Relaxed surfaces of NiCu3 (Pm-3m)

Miller indices refer to the conventional cell with roughly a = 3.6 Å. A slab's termination, or an adsorbate's site, needn't be the most stable one. Unless it was free, the lattice is the bulk crystal's, which may come from another functional.

A (111) slab (21 Cu and 7 Ni atoms), relaxed in r2SCAN:
28
Lattice="5.0122 0 0 2.5061 4.3407 0 0 0 26.4172" pbc="T T F"
Ni 0 0 7.128
Cu 3.761 2.171 7.083
Cu 6.264 2.171 7.083
Cu 5.012 4.339 7.083
Cu 1.255 0.725 9.123
Cu 3.757 0.725 9.123
Cu 2.506 2.891 9.123
Ni 5.012 2.894 9.105
Ni 2.506 1.447 11.162
Cu 5.012 1.449 11.162
Cu 3.761 3.616 11.162
Cu 6.263 3.616 11.162
Ni 0 0 13.209
Cu 2.506 0 13.209
Cu 1.253 2.17 13.209
Cu 3.759 2.17 13.209
Cu 1.255 0.725 15.256
Cu 3.757 0.725 15.256
Cu 2.506 2.891 15.256
Ni 5.012 2.894 15.255
Ni 2.506 1.447 17.312
Cu 5.012 1.449 17.294
Cu 3.761 3.616 17.294
Cu 6.263 3.616 17.294
Ni 0 0 19.289
Cu 2.506 0.002 19.334
Cu 1.255 2.169 19.334
Cu 3.758 2.169 19.334

A (100) slab (12 Cu and 4 Ni atoms), relaxed in r2SCAN with the first 8 atoms held:
16
Lattice="3.5441 0 0 0 3.5441 0 0 0 26.5445" pbc="T T F"
Ni 0 0 10.614
Cu 1.772 1.772 10.614
Cu 1.772 0 12.386
Cu 0 1.772 12.386
Ni 0 0 14.158
Cu 1.772 1.772 14.158
Cu 1.772 0 15.93
Cu 0 1.772 15.93
Ni 0 0 7.12
Cu 1.772 1.772 7.071
Cu 1.772 0 8.83
Cu 0 1.772 8.83
Ni 0 0 17.725
Cu 1.772 1.772 17.703
Cu 1.772 0 19.43
Cu 0 1.772 19.43

A (221) slab (54 Cu and 18 Ni atoms), relaxed in r2SCAN:
72
Lattice="5.0122 0 0 0 15.0365 0 0 0 24.7724" pbc="T T F"
Cu 1.264 1.246 7.194
Cu 3.748 1.246 7.194
Cu 2.506 6.61 7.742
Cu 0 14.213 7.709
Ni 0 6.598 7.784
Ni 2.506 14.234 7.757
Cu 1.258 4.543 8.234
Cu 3.755 4.543 8.234
Cu 1.254 12.145 8.268
Cu 3.758 12.145 8.268
Cu 2.506 10.059 8.809
Cu 0 2.524 8.856
Ni 2.506 2.521 8.864
Ni 0 10.082 8.863
Cu 1.252 7.982 9.352
Cu 3.76 7.982 9.352
Cu 1.251 0.435 9.495
Cu 3.761 0.435 9.495
Cu 0 5.838 10.022
Ni 2.506 5.841 10.002
Ni 0 13.37 10.041
Cu 2.506 13.372 10.059
Cu 1.254 3.758 10.63
Cu 3.758 3.758 10.63
Cu 1.257 11.278 10.61
Cu 3.755 11.278 10.61
Cu 0 9.177 11.166
Ni 2.506 9.175 11.158
Ni 0 1.69 11.253
Cu 2.506 1.687 11.255
Cu 1.255 7.093 11.756
Cu 3.757 7.093 11.756
Cu 1.251 14.63 11.828
Cu 3.761 14.63 11.828
Ni 0 5.012 12.386
Cu 2.506 5.012 12.386
Cu 0 12.53 12.386
Ni 2.506 12.53 12.386
Cu 1.251 10.43 12.944
Cu 3.761 10.43 12.944
Cu 1.255 2.931 13.017
Cu 3.757 2.931 13.017
Ni 0 8.335 13.519
Cu 2.506 8.337 13.517
Cu 0 0.847 13.607
Ni 2.506 0.85 13.615
Cu 1.254 6.266 14.143
Cu 3.758 6.266 14.143
Cu 1.257 13.782 14.163
Cu 3.755 13.782 14.163
Ni 0 11.691 14.731
Cu 2.506 11.689 14.713
Cu 0 4.187 14.75
Ni 2.506 4.183 14.77
Cu 1.251 9.59 15.277
Cu 3.761 9.59 15.277
Cu 1.252 2.043 15.421
Cu 3.76 2.043 15.421
Cu 0 7.501 15.916
Ni 2.506 7.504 15.909
Ni 0 14.979 15.91
Cu 2.506 15.002 15.963
Cu 1.258 5.481 16.538
Cu 3.755 5.481 16.538
Cu 1.254 12.916 16.504
Cu 3.758 12.916 16.504
Ni 0 3.426 16.989
Cu 2.506 3.414 17.03
Ni 2.506 10.827 17.016
Cu 0 10.848 17.063
Cu 1.264 8.778 17.579
Cu 3.748 8.778 17.579

A (211) slab (48 Cu and 16 Ni atoms), relaxed in r2SCAN:
64
Lattice="5.0122 0 0 0 12.2772 0 0 0 25.7151" pbc="T T F"
Cu 1.258 0.081 7.209
Cu 3.754 0.081 7.209
Cu 2.506 2.093 7.825
Ni 0 2.072 7.875
Ni 0 8.21 7.921
Cu 2.506 8.171 7.88
Cu 1.252 4.106 8.518
Cu 3.76 4.106 8.518
Cu 1.258 10.221 8.485
Cu 3.754 10.221 8.485
Cu 0 6.137 9.169
Ni 2.506 6.123 9.211
Cu 0 12.244 9.281
Ni 2.506 12.246 9.266
Cu 1.257 2.04 9.978
Cu 3.756 2.04 9.978
Cu 1.256 8.171 9.985
Cu 3.756 8.171 9.985
Ni 0 4.103 10.661
Cu 2.506 4.092 10.674
Ni 0 10.222 10.699
Cu 2.506 10.222 10.696
Cu 1.252 6.136 11.389
Cu 3.76 6.136 11.389
Cu 1.255 12.269 11.428
Cu 3.757 12.269 11.428
Ni 2.506 2.041 12.133
Cu 0 2.053 12.127
Cu 0 8.18 12.15
Ni 2.506 8.186 12.151
Cu 1.253 4.098 12.842
Cu 3.759 4.098 12.842
Cu 1.253 10.226 12.873
Cu 3.759 10.226 12.873
Ni 0 0.005 13.582
Ni 0 6.137 13.564
Cu 2.506 6.143 13.565
Cu 2.506 12.271 13.588
Cu 1.251 2.054 14.287
Cu 3.761 2.054 14.287
Cu 1.254 8.187 14.326
Cu 3.758 8.187 14.326
Cu 0 4.101 15.019
Ni 2.506 4.102 15.016
Cu 0 10.232 15.041
Ni 2.506 10.22 15.054
Cu 1.249 0.006 15.737
Cu 3.763 0.006 15.737
Cu 1.25 6.153 15.73
Cu 3.762 6.153 15.73
Ni 0 2.078 16.449
Cu 2.506 2.08 16.434
Ni 0 8.201 16.504
Cu 2.506 8.186 16.546
Cu 1.248 4.103 17.231
Cu 3.764 4.103 17.231
Cu 1.254 10.217 17.197
Cu 3.758 10.217 17.197
Ni 2.506 6.114 17.794
Cu 0 6.153 17.835
Ni 2.506 12.251 17.84
Cu 0 12.23 17.89
Cu 1.248 1.965 18.506
Cu 3.764 1.965 18.506
